Relaxed surfaces of MnCo2Ga8 (Cmmm)

Miller indices refer to the conventional cell with roughly a = 8.1 Å, b = 10.7 Å, c = 4.1 Å. A slab's termination, or an adsorbate's site, needn't be the most stable one. Unless it was free, the lattice is the bulk crystal's, which may come from another functional.

A (112) slab (12 Co, 48 Ga and 6 Mn atoms), relaxed in r2SCAN:
66
Lattice="6.6581 0 0 3.3972 13.5278 0 0 0 25.6998" pbc="T T F"
Ga 4.561 3.535 7.33
Co 6.779 4.35 7.722
Ga 7.242 6.731 7.714
Ga 1.479 0.315 7.762
Ga 2.476 5.117 7.81
Mn 4.845 5.951 7.833
Ga 5.066 8.38 8.302
Ga 6.037 1.623 8.361
Co 2.748 7.576 8.544
Ga 7.548 9.141 8.644
Ga 3.461 1.611 8.66
Ga 3.342 10.016 8.81
Ga 1.507 3.148 9.342
Ga 7.874 11.633 9.253
Co 5.683 10.549 9.372
Mn 3.589 12.394 9.581
Ga 6.031 4.725 9.845
Ga 5.937 12.986 10.101
Co 4.794 0.326 10.245
Ga 3.874 6.245 10.187
Ga 8.499 7.693 10.784
Ga 0.437 1.081 10.863
Ga 4.776 2.477 11.221
Ga 6.549 9.212 11.184
Ga 4.54 10.813 11.427
Co 7.043 3.367 11.616
Ga 2.658 3.978 11.726
Ga 9.048 12.421 11.922
Mn 4.988 4.85 12.056
Ga 7.367 5.692 12.3
Co 3.017 6.34 12.436
Ga 3.519 0.417 12.49
Ga 5.32 7.234 12.676
Ga 3.128 8.617 13.061
Ga 1.533 1.906 13.246
Co 5.431 9.512 13.301
Ga 7.739 10.16 13.437
Mn 3.46 11.001 13.681
Ga 6.058 3.431 13.815
Ga 5.79 11.873 14.011
Co 8.063 12.485 14.121
Ga 3.909 5.038 14.31
Ga 3.672 13.375 14.516
Ga 1.9 6.64 14.552
Ga 4.614 1.242 14.873
Ga 6.607 8.158 14.953
Co 6.916 1.997 15.492
Ga 2.512 2.865 15.635
Ga 4.575 9.607 15.55
Ga 9.075 11.125 15.891
Mn 4.86 3.457 16.155
Co 2.765 5.302 16.365
Ga 6.942 12.703 16.395
Ga 7.233 4.217 16.484
Ga 5.106 5.835 16.927
Ga 1.59 0.712 17.076
Ga 7.558 6.71 17.092
Co 5.7 8.275 17.193
Ga 5.673 0.701 17.375
Ga 3.382 7.471 17.435
Mn 3.604 9.9 17.903
Ga 5.972 10.734 17.927
Ga 3.572 2.008 17.974
Ga 7.865 9.119 18.023
Co 8.327 11.5 18.015
Ga 3.887 12.316 18.406

A (221) slab (20 Co, 80 Ga and 10 Mn atoms), relaxed in r2SCAN:
110
Lattice="10.6478 0 0 -2.039 13.1231 0 0 0 27.0231" pbc="T T F"
Mn 3.239 5.48 7.22
Ga 0.864 6.492 7.68
Ga 7.685 11.133 7.833
Ga 1.996 0.137 7.905
Ga 8.614 4.602 7.867
Ga 3.251 7.997 7.894
Ga 4.225 1.448 8.017
Ga 6.543 2.999 7.987
Ga 5.622 9.559 8.017
Co 10.311 0.262 8.517
Co 9.313 6.816 8.515
Co 3.41 10.211 8.543
Co 4.382 3.732 8.559
Ga -1.218 9.173 8.826
Ga 7.965 1.051 8.935
Ga -0.314 2.6 8.882
Ga 2.086 4.061 8.926
Ga 7.025 7.637 8.937
Ga 1.203 10.883 8.874
Ga 3.554 12.596 8.99
Ga 4.796 6.096 9.086
Mn -1.076 11.574 9.546
Mn -0.118 4.995 9.607
Ga 4.768 10.654 10.345
Ga 7.243 12.352 10.344
Ga 5.79 4.069 10.383
Ga 8.271 5.855 10.402
Ga 0.091 7.427 10.398
Ga 2.413 8.999 10.357
Ga 1.025 0.85 10.489
Ga 3.459 2.489 10.466
Co 0.128 9.714 10.927
Co 1.119 3.137 10.965
Co 5.046 13 11.028
Co 6.076 6.439 11.079
Ga 4.754 0.591 11.484
Ga 7.163 2.171 11.497
Ga 3.73 7.162 11.516
Ga 6.15 8.741 11.483
Ga 9.59 3.781 11.621
Ga 1.394 5.526 11.6
Ga 8.595 10.356 11.572
Ga 0.411 12.088 11.554
Mn 7.328 4.569 12.314
Mn 6.313 11.13 12.277
Ga 2.519 3.497 12.827
Ga 1.525 10.065 12.777
Ga 4 11.884 12.841
Ga 5.007 5.326 12.875
Ga -0.771 8.48 12.903
Ga 8.491 0.416 12.997
Ga 0.217 1.924 12.967
Ga 7.483 6.985 13.024
Co 8.574 2.708 13.536
Co 2.772 5.861 13.51
Co 7.58 9.29 13.513
Co 1.779 12.443 13.486
Ga 3.901 1.612 14.026
Ga 2.869 8.166 13.999
Ga 1.526 0.104 14.056
Ga 0.476 6.671 14.12
Ga 5.345 9.825 14.147
Ga 6.353 3.267 14.182
Ga 8.828 5.086 14.246
Ga 7.834 11.654 14.196
Mn 4.04 4.021 14.746
Mn 3.024 10.582 14.708
Ga 8.959 9.625 15.423
Ga 0.762 11.371 15.402
Ga 7.637 1.437 15.539
Ga 9.942 3.063 15.469
Ga 1.757 4.796 15.451
Ga 4.202 6.41 15.54
Ga 6.623 7.989 15.507
Ga 3.189 12.98 15.526
Co 4.276 8.712 15.944
Co 5.307 2.151 15.995
Co -0.423 5.437 16.096
Co -1.414 12.014 16.058
Ga 0.718 1.178 16.534
Ga -0.386 7.724 16.625
Ga 2.081 9.296 16.621
Ga 4.563 11.082 16.639
Ga 6.894 12.662 16.556
Ga 3.109 2.799 16.678
Ga 5.585 4.497 16.678
Ga 7.94 6.152 16.666
Mn -0.178 10.156 17.415
Mn 0.781 3.577 17.477
Ga 5.556 9.055 17.937
Ga 6.799 2.555 18.033
Ga 4.427 0.977 18.088
Ga 9.15 4.268 18.149
Ga 3.327 7.514 18.086
Ga 8.266 11.09 18.097
Ga 0.019 12.551 18.141
Ga 0.923 5.978 18.196
Co 2.08 1.766 18.506
Co 6.942 4.94 18.479
Co 1.039 8.335 18.507
Co 5.97 11.419 18.463
Ga 8.167 0.58 19.006
Ga 4.731 5.592 19.006
Ga 3.809 12.152 19.036
Ga -0.252 1.891 19.117
Ga 7.101 7.154 19.129
Ga 2.668 4.018 19.189
Ga 1.738 10.549 19.155
Ga -1.16 8.659 19.343
Mn 7.114 9.671 19.803

A (131) slab (20 Co, 80 Ga and 10 Mn atoms), relaxed in r2SCAN:
110
Lattice="10.6478 0 0 2.1242 13.1441 0 0 0 26.306" pbc="T T F"
Ga 3.821 6.512 7.236
Ga 10.207 13.084 7.236
Ga 5.442 3.146 7.51
Ga 11.828 9.718 7.51
Co 3.438 4.242 7.619
Ga 1.284 5.008 7.607
Co 9.824 10.814 7.619
Ga 7.67 11.58 7.607
Ga 3.058 1.961 7.721
Ga 9.444 8.533 7.721
Mn 9.652 5.971 8.029
Mn 5.39 12.543 8.029
Ga 0.903 0.48 8.19
Ga 9.51 3.463 8.181
Ga 7.289 7.052 8.19
Ga 5.248 10.035 8.181
Co 9.391 1.164 8.783
Co 5.129 7.736 8.783
Ga 7.15 2.068 8.872
Ga 2.888 8.64 8.872
Ga 4.866 5.254 9.161
Ga 11.252 11.826 9.161
Ga 4.758 0.746 9.579
Ga 11.144 7.318 9.579
Ga 2.462 3.895 9.762
Ga 8.848 10.467 9.762
Co 10.863 4.836 9.989
Co 6.602 11.408 9.989
Ga 10.785 2.5 10.308
Ga 8.665 5.643 10.303
Ga 6.523 9.072 10.308
Ga 4.403 12.215 10.303
Mn 6.406 6.563 10.62
Mn 2.145 13.135 10.62
Ga 8.351 0.921 10.887
Ga 6.29 4.039 10.876
Ga 4.089 7.493 10.887
Ga 2.028 10.611 10.876
Co 6.152 1.733 11.278
Co 1.89 8.305 11.278
Ga 3.828 2.678 11.485
Ga 1.63 5.874 11.531
Ga 10.214 9.25 11.485
Ga 8.016 12.446 11.531
Ga 1.499 1.252 12.202
Ga 9.958 4.416 12.241
Ga 7.885 7.824 12.202
Ga 5.696 10.988 12.241
Co 7.651 5.339 12.494
Co 3.389 11.911 12.494
Ga 7.585 3.016 12.907
Ga 5.459 6.181 12.908
Ga 3.323 9.588 12.907
Ga 11.845 12.753 12.908
Mn 7.406 0.524 13.153
Mn 3.144 7.096 13.153
Ga 5.09 1.439 13.398
Ga 2.965 4.604 13.399
Ga 11.476 8.011 13.398
Ga 9.351 11.176 13.399
Co 2.898 2.281 13.812
Co 9.284 8.853 13.812
Ga 0.591 3.204 14.065
Ga 9.05 6.368 14.104
Ga 6.977 9.776 14.065
Ga 4.788 12.94 14.104
Ga 8.919 1.746 14.775
Ga 6.722 4.942 14.821
Ga 4.657 8.318 14.775
Ga 2.46 11.514 14.821
Co 4.398 5.887 15.028
Co 10.784 12.459 15.028
Ga 6.46 0.127 15.419
Ga 4.26 3.581 15.43
Ga 2.199 6.699 15.419
Ga 10.646 10.153 15.43
Mn 4.143 1.057 15.686
Mn 10.529 7.629 15.686
Ga 1.885 1.977 16.003
Ga 10.412 5.12 15.998
Ga 8.271 8.549 16.003
Ga 6.151 11.692 15.998
Co 10.334 2.784 16.318
Co 6.072 9.356 16.318
Ga 8.087 3.725 16.544
Ga 3.826 10.297 16.544
Ga 10.053 0.302 16.727
Ga 5.792 6.874 16.727
Ga 5.684 2.366 17.145
Ga 12.07 8.938 17.145
Ga 3.4 5.552 17.434
Ga 9.786 12.124 17.434
Co 1.158 6.456 17.523
Co 7.544 13.028 17.523
Ga 3.26 0.568 18.116
Ga 1.039 4.157 18.125
Ga 9.646 7.14 18.116
Ga 7.426 10.729 18.125
Mn 0.897 1.649 18.277
Mn 7.283 8.221 18.277
Ga 7.491 5.659 18.585
Ga 3.229 12.231 18.585
Ga 9.265 2.612 18.699
Co 7.111 3.378 18.687
Ga 5.003 9.184 18.699
Co 2.849 9.95 18.687
Ga 5.107 4.474 18.796
Ga 11.493 11.046 18.796
Ga 6.728 1.108 19.07
Ga 2.467 7.68 19.07

A (132) slab (12 Co, 48 Ga and 6 Mn atoms), relaxed in r2SCAN:
66
Lattice="7.848 0 0 2.8821 12.999 0 0 0 24.3996" pbc="T T F"
Ga 7.733 2.493 7.437
Ga 4.916 8.212 7.39
Ga 8.505 7.094 7.534
Mn 10.627 12.885 7.741
Co 8.392 4.693 7.752
Ga 2.831 10.364 7.844
Ga 2.626 5.714 8.201
Ga 6.373 5.722 8.317
Co 2.631 8.1 8.388
Ga 6.357 10.262 8.362
Ga 2.272 3.198 8.481
Ga 2.112 0.746 8.617
Ga 5.722 1.162 8.758
Ga 8.476 9.226 9.246
Co 4.548 11.544 9.229
Mn 4.427 6.745 9.512
Ga 4.318 4.265 9.625
Ga 4.3 9.264 9.866
Co 3.849 1.943 9.963
Ga 8.003 4.348 9.997
Ga 6.469 12.439 10.241
Ga 10.496 12.467 10.253
Ga 6.414 7.798 10.538
Ga 2.257 7.588 10.64
Co 6.036 5.35 10.906
Ga 1.867 2.919 11.169
Ga 5.84 2.968 11.177
Mn 5.617 0.492 11.264
Ga 8.301 10.98 11.463
Ga 4.403 11.135 11.694
Co 8.272 8.63 11.756
Ga 4.107 6.242 12.015
Ga 7.902 6.214 12.071
Ga 7.658 1.514 12.327
Ga 3.606 1.486 12.383
Co 10.171 12.096 12.643
Ga 6.191 9.591 12.705
Ga 2.294 9.747 12.936
Mn 2.095 7.236 13.134
Ga 1.873 4.76 13.22
Ga 5.846 4.809 13.229
Co 1.676 2.378 13.492
Ga 5.455 0.14 13.758
Ga 4.181 12.928 13.86
Ga 7.947 8.26 14.145
Ga 4.126 8.288 14.158
Ga 7.557 3.379 14.401
Co 3.863 5.785 14.436
Ga 6.294 11.463 14.532
Ga 3.394 3.463 14.773
Mn 3.285 0.983 14.887
Co 6.047 9.183 15.17
Ga 9.967 11.501 15.152
Ga 1.991 6.566 15.64
Ga 5.601 6.981 15.781
Ga 5.441 4.53 15.917
Ga 4.238 10.464 16.037
Co 7.963 12.627 16.01
Ga 1.339 2.006 16.081
Ga 5.086 2.014 16.197
Co 7.168 3.035 16.646
Ga 7.764 10.363 16.554
Mn 7.816 7.842 16.657
Ga 7.056 0.634 16.864
Ga 7.827 5.235 16.961
Ga 5.679 12.514 17.008

A (010) slab (16 Co, 64 Ga and 8 Mn atoms), relaxed in r2SCAN:
88
Lattice="8.3094 0 0 0 16.3355 0 0 0 24.7745" pbc="T T F"
Mn 0 0.048 7.27
Mn 0 8.216 7.27
Ga 0 2.272 8.283
Ga 0 5.992 8.286
Ga 0 10.439 8.283
Ga 0 14.16 8.286
Ga 2.193 8.09 8.413
Ga 6.116 8.09 8.413
Ga 2.193 16.258 8.413
Ga 6.116 16.258 8.413
Ga 2.094 4.206 8.456
Ga 6.215 4.206 8.456
Ga 4.155 6.076 8.529
Ga 2.094 12.374 8.456
Ga 6.215 12.374 8.456
Ga 4.155 14.244 8.529
Ga 4.155 2.029 8.581
Ga 4.155 10.197 8.581
Co 0 0.042 9.709
Co 4.155 8.135 9.745
Co 0 8.21 9.709
Co 4.155 16.302 9.745
Co 4.155 4.037 9.806
Co 0 4.111 9.777
Co 4.155 12.205 9.806
Co 0 12.278 9.777
Ga 0 1.971 10.979
Ga 2.066 4.063 11.02
Ga 6.244 4.063 11.02
Ga 0 6.234 10.978
Ga 0 10.139 10.979
Ga 2.066 12.23 11.02
Ga 6.244 12.23 11.02
Ga 0 14.402 10.978
Ga 2.031 8.155 11.093
Ga 6.278 8.155 11.093
Ga 2.031 16.323 11.093
Ga 6.278 16.323 11.093
Ga 4.155 1.836 11.199
Ga 4.155 6.263 11.174
Ga 4.155 10.003 11.199
Ga 4.155 14.431 11.174
Mn 0 4.082 12.407
Mn 4.155 4.057 12.368
Mn 0 12.25 12.407
Mn 4.155 12.225 12.368
Ga 0 1.876 13.601
Ga 0 6.303 13.575
Ga 0 10.043 13.601
Ga 0 14.471 13.575
Ga 2.124 8.151 13.681
Ga 6.186 8.151 13.681
Ga 2.124 16.319 13.681
Ga 6.186 16.319 13.681
Ga 4.155 1.904 13.797
Ga 2.089 4.076 13.754
Ga 6.221 4.076 13.754
Ga 4.155 6.168 13.796
Ga 4.155 10.072 13.797
Ga 2.089 12.244 13.754
Ga 6.221 12.244 13.754
Ga 4.155 14.335 13.796
Co 0 0.004 15.03
Co 4.155 4.028 14.997
Co 0 4.102 14.968
Co 0 8.172 15.03
Co 4.155 12.196 14.997
Co 0 12.269 14.968
Co 4.155 8.097 15.065
Co 4.155 16.264 15.065
Ga 0 2.063 16.245
Ga 0 6.11 16.193
Ga 0 10.23 16.245
Ga 0 14.278 16.193
Ga 2.061 3.933 16.318
Ga 6.249 3.933 16.318
Ga 2.061 12.101 16.318
Ga 6.249 12.101 16.318
Ga 1.962 0.049 16.362
Ga 6.348 0.049 16.362
Ga 1.962 8.216 16.362
Ga 6.348 8.216 16.362
Ga 4.155 2.147 16.488
Ga 4.155 5.867 16.492
Ga 4.155 10.315 16.488
Ga 4.155 14.035 16.492
Mn 4.155 8.091 17.504
Mn 4.155 16.258 17.504

A (221) slab (20 Co, 80 Ga and 10 Mn atoms), relaxed in r2SCAN with the first 44 atoms held:
110
Lattice="10.6478 0 0 -2.039 13.1231 0 0 0 26.4549" pbc="T T F"
Co 7.654 4.201 10.934
Co 6.634 10.763 10.934
Co 2.895 0.849 10.991
Co 1.876 7.411 10.991
Ga 2.96 3.147 11.528
Ga 1.941 9.708 11.528
Ga 0.562 1.623 11.563
Ga -0.457 8.185 11.563
Ga 8.88 0.025 11.669
Ga 5.458 4.822 11.65
Ga 7.861 6.586 11.669
Ga 4.438 11.383 11.65
Mn 3.144 5.554 12.237
Mn 2.124 12.116 12.237
Ga 9.075 4.522 12.805
Ga 0.83 6.286 12.824
Ga 8.055 11.083 12.805
Ga -0.19 12.848 12.824
Ga 4.347 1.4 12.946
Ga 6.745 2.923 12.912
Ga 3.327 7.961 12.946
Ga 5.725 9.485 12.912
Co 10.301 0.345 13.54
Co 4.412 3.697 13.483
Co 9.282 6.907 13.54
Co 3.392 10.259 13.483
Ga 7.968 1.12 14.111
Ga -0.282 2.643 14.077
Ga 6.948 7.681 14.111
Ga -1.301 9.204 14.077
Ga 2.216 4.318 14.199
Ga 4.618 6.082 14.218
Ga 1.196 10.879 14.199
Ga 3.599 12.644 14.218
Mn -0.098 5.05 14.786
Mn -1.118 11.612 14.786
Ga 5.832 4.018 15.354
Ga 8.235 5.783 15.373
Ga 4.813 10.58 15.354
Ga 7.216 12.344 15.373
Ga 1.104 0.896 15.495
Ga 3.503 2.419 15.46
Ga 0.085 7.458 15.495
Ga 2.483 8.981 15.46
Mn -0.95 6.527 7.144
Mn -1.969 13.089 7.144
Ga 8.347 0.954 7.651
Ga 7.328 7.515 7.651
Ga 0.109 2.504 7.814
Ga 4.517 5.63 7.835
Ga -0.911 9.066 7.814
Ga 3.498 12.191 7.835
Ga 2.432 4.045 7.935
Ga 1.413 10.607 7.935
Co 6.161 1.296 8.516
Co 0.22 4.727 8.459
Co 5.141 7.858 8.516
Co -0.799 11.288 8.459
Ga 3.834 2.087 8.899
Ga 6.191 3.643 8.854
Ga 8.605 5.138 8.917
Ga 2.814 8.649 8.899
Ga 5.171 10.205 8.854
Ga 7.585 11.7 8.917
Ga 1.606 0.535 9.031
Ga 0.586 7.096 9.031
Mn 6.394 6.039 9.629
Mn 5.375 12.601 9.629
Ga 5.108 0.279 10.344
Ga 1.615 5.046 10.307
Ga 4.088 6.84 10.344
Ga 0.595 11.607 10.307
Ga 7.605 1.913 10.377
Ga 9.965 3.453 10.363
Ga 6.585 8.475 10.377
Ga 8.946 10.014 10.363
Co 1.167 3.184 15.994
Co 0.147 9.745 15.994
Co 6.059 6.403 16.051
Co 5.039 12.965 16.051
Ga 7.174 2.143 16.545
Ga 6.155 8.705 16.545
Ga 4.796 0.547 16.606
Ga 3.776 7.108 16.606
Ga 9.588 3.781 16.657
Ga 1.403 5.531 16.703
Ga 8.569 10.342 16.657
Ga 0.383 12.093 16.703
Mn 7.263 4.574 17.414
Mn 6.244 11.136 17.414
Ga 2.649 3.559 17.982
Ga 1.63 10.121 17.982
Ga 0.231 2 18.085
Ga 4.997 5.263 18.12
Ga -0.789 8.561 18.085
Ga 3.977 11.824 18.12
Ga 8.454 0.402 18.152
Ga 7.434 6.964 18.152
Co 8.55 2.754 18.478
Co 2.793 5.945 18.472
Co 7.531 9.316 18.478
Co 1.774 12.507 18.472
Ga 1.616 0.086 19.016
Ga 4.009 1.648 19.009
Ga 0.596 6.647 19.016
Ga 2.989 8.209 19.009
Ga 6.252 2.923 19.129
Ga 5.233 9.485 19.129
Ga 9.179 4.999 19.154
Ga 8.16 11.56 19.154

A (041) slab (20 Co, 80 Ga and 10 Mn atoms), relaxed in r2SCAN:
110
Lattice="10.6478 0 0 -4.3603 15.077 0 0 0 25.3863" pbc="T T F"
Ga -0.722 2.501 7.237
Ga 0.87 6.283 7.227
Ga 2.422 10.04 7.237
Ga 4.014 13.821 7.227
Ga 4.069 7.154 7.997
Ga -3.435 14.692 7.997
Ga 8.726 5.245 8.129
Ga 1.222 12.784 8.129
Mn 6.418 6.157 8.234
Mn -1.086 13.696 8.234
Co 9.391 0.522 8.338
Ga 7.132 1.349 8.293
Co 0.219 4.335 8.288
Co 1.887 8.06 8.338
Ga -0.372 8.887 8.293
Co 3.363 11.874 8.288
Ga 2.306 3.471 8.61
Ga 5.45 11.01 8.61
Ga 4.819 0.318 9.183
Ga 6.34 3.871 9.189
Ga 7.963 7.856 9.183
Ga -1.164 11.409 9.189
Ga -0.021 2.367 9.689
Ga 1.425 5.905 9.698
Ga 3.123 9.906 9.689
Ga 4.568 13.444 9.698
Ga 3.926 2.763 10.314
Ga 7.07 10.302 10.314
Ga 8.396 0.975 10.485
Co 6.172 1.86 10.495
Ga -0.802 4.752 10.536
Co 7.602 5.676 10.536
Ga 5.442 6.592 10.514
Mn 3.171 7.527 10.482
Ga 0.892 8.514 10.485
Co -1.332 9.398 10.495
Ga 2.341 12.29 10.536
Co 0.098 13.214 10.536
Ga -2.062 14.13 10.514
Mn -4.333 15.066 10.482
Ga 1.622 1.669 11.506
Ga 3.11 5.223 11.503
Ga 4.766 9.207 11.506
Ga 6.254 12.762 11.503
Ga 7.565 3.6 11.575
Ga -1.593 7.185 11.565
Ga 0.061 11.138 11.575
Ga 1.551 14.723 11.565
Ga 5.099 2.302 12.593
Ga 0.614 4.175 12.608
Ga -2.405 9.84 12.593
Ga 3.758 11.713 12.608
Mn 7.406 1.352 12.693
Co 2.938 3.213 12.7
Co 4.369 7.03 12.686
Mn -0.098 8.891 12.693
Co 6.082 10.751 12.7
Co -3.135 14.568 12.686
Ga 9.712 0.402 12.793
Ga 6.693 6.068 12.778
Ga 2.208 7.941 12.793
Ga -0.811 13.607 12.778
Ga 8.9 3.058 13.821
Ga -0.258 6.643 13.812
Ga 1.396 10.596 13.821
Ga 2.886 14.181 13.812
Ga 2.541 1.035 13.881
Ga 4.197 5.02 13.883
Ga 5.685 8.574 13.881
Ga -3.307 12.558 13.883
Co 8.639 0.845 14.892
Ga 6.415 1.729 14.901
Mn 4.136 2.715 14.905
Ga 1.865 3.651 14.873
Co -0.295 4.567 14.85
Ga 8.11 5.491 14.85
Co 1.135 8.383 14.892
Ga -1.089 9.267 14.901
Mn 7.28 10.254 14.905
Ga 5.008 11.189 14.873
Co 2.849 12.105 14.85
Ga 0.606 13.029 14.85
Ga 3.381 7.479 15.072
Ga -4.123 15.018 15.072
Ga 4.184 0.337 15.697
Ga 5.882 4.338 15.689
Ga 7.328 7.875 15.697
Ga -1.622 11.876 15.689
Ga -0.656 2.386 16.203
Ga 0.967 6.372 16.198
Ga 2.488 9.925 16.203
Ga 4.111 13.911 16.198
Ga 5.001 6.771 16.776
Ga -2.503 14.31 16.776
Co 5.42 2.182 17.048
Co -2.084 9.721 17.048
Ga 7.68 1.356 17.094
Co 7.088 5.907 17.098
Ga 0.176 8.894 17.094
Co -0.416 13.446 17.098
Mn 0.889 4.085 17.152
Mn 4.033 11.624 17.152
Ga -1.419 4.998 17.258
Ga 1.725 12.536 17.258
Ga 3.238 3.089 17.389
Ga 6.382 10.628 17.389
Ga 4.885 0.203 18.149
Ga 8.029 7.741 18.149
Ga 6.437 3.96 18.159
Ga -1.067 11.498 18.159

A (111) slab (12 Co, 48 Ga and 6 Mn atoms), relaxed in r2SCAN:
66
Lattice="7.848 0 0 -2.7665 12.9892 0 0 0 23.9816" pbc="T T F"
Ga 6.481 6.222 7.216
Ga 5.098 12.716 7.216
Co 0.333 2.066 7.749
Co -1.05 8.561 7.749
Ga 5.354 0.553 7.839
Ga 3.97 7.047 7.839
Ga 0.468 4.476 7.972
Ga -0.916 10.971 7.972
Mn 2.242 0.524 8.288
Ga 4.655 4.595 8.292
Mn 0.858 7.018 8.288
Ga 3.272 11.09 8.292
Ga 2.484 3.014 8.609
Ga 1.101 9.509 8.609
Ga 6.222 2.835 8.974
Ga 4.838 9.33 8.974
Co 2.565 5.338 9.23
Co 1.182 11.833 9.23
Ga 0.12 1.036 9.811
Ga -1.263 7.53 9.811
Ga 4 1.299 10.059
Ga 2.617 7.794 10.059
Ga 0.624 5.808 10.592
Ga -0.76 12.303 10.592
Ga 4.387 5.826 10.729
Ga 3.004 12.321 10.729
Co 6.071 1.715 11.243
Co 4.688 8.21 11.243
Ga 2.407 4.054 11.432
Ga 1.024 10.549 11.432
Ga 6.188 4.049 11.525
Ga 4.805 10.543 11.525
Mn 0 0 11.991
Mn -1.383 6.495 11.991
Ga 0.277 2.446 12.457
Ga 4.057 2.44 12.55
Ga -1.107 8.94 12.457
Ga 2.674 8.935 12.55
Co 0.393 4.779 12.738
Co -0.99 11.274 12.738
Ga 2.077 0.668 13.252
Ga 0.694 7.163 13.252
Ga 5.841 0.687 13.39
Ga 4.458 7.181 13.39
Ga 2.465 5.195 13.923
Ga 1.082 11.69 13.923
Ga 6.345 5.459 14.171
Ga 4.962 11.953 14.171
Co 3.9 1.156 14.752
Co 2.517 7.651 14.752
Ga 0.243 3.659 15.007
Ga -1.14 10.154 15.007
Ga 3.981 3.48 15.373
Ga 2.598 9.975 15.373
Ga 1.81 1.9 15.69
Mn 4.223 5.971 15.694
Ga 0.426 8.394 15.69
Mn 2.84 12.466 15.694
Ga 5.997 2.019 16.01
Ga 4.614 8.513 16.01
Ga 1.111 5.942 16.142
Ga -0.272 12.436 16.142
Co 6.132 4.428 16.233
Co 4.749 10.923 16.233
Ga -0.016 0.273 16.765
Ga -1.399 6.767 16.765

A (010) slab (8 Co, 32 Ga and 4 Mn atoms), relaxed in r2SCAN with the first 22 atoms held:
44
Lattice="4.1547 0 0 0 16.3355 0 0 0 23.5308" pbc="T T F"
Co 0 8.165 9.71
Co 0 16.332 9.71
Co 0 4.072 9.817
Co 0 12.24 9.817
Ga 2.077 4.096 11.001
Ga 2.077 12.263 11.001
Ga 0 1.919 11.08
Ga 0 6.232 11.084
Ga 2.077 8.15 11.144
Ga 0 10.087 11.08
Ga 0 14.4 11.084
Ga 2.077 16.318 11.144
Mn 0 4.069 12.387
Mn 0 12.237 12.387
Ga 2.077 8.157 13.631
Ga 2.077 16.324 13.631
Ga 0 1.907 13.69
Ga 0 6.22 13.694
Ga 0 10.074 13.69
Ga 0 14.387 13.694
Ga 2.077 4.043 13.773
Ga 2.077 12.211 13.773
Mn 0 0.012 7.184
Mn 0 8.18 7.184
Ga 0 5.976 8.344
Ga 0 14.143 8.344
Ga 0 2.197 8.362
Ga 2.077 4.154 8.449
Ga 0 10.364 8.362
Ga 2.077 12.322 8.449
Ga 2.077 8.148 8.489
Ga 2.077 16.316 8.489
Co 0 4.048 15.033
Co 0 12.215 15.033
Co 0 8.133 15.106
Co 0 16.301 15.106
Ga 2.077 7.735 16.203
Ga 2.077 15.903 16.203
Ga 0 2.009 16.268
Ga 2.077 4.102 16.349
Ga 0 6.049 16.345
Ga 0 10.177 16.268
Ga 2.077 12.27 16.349
Ga 0 14.216 16.345
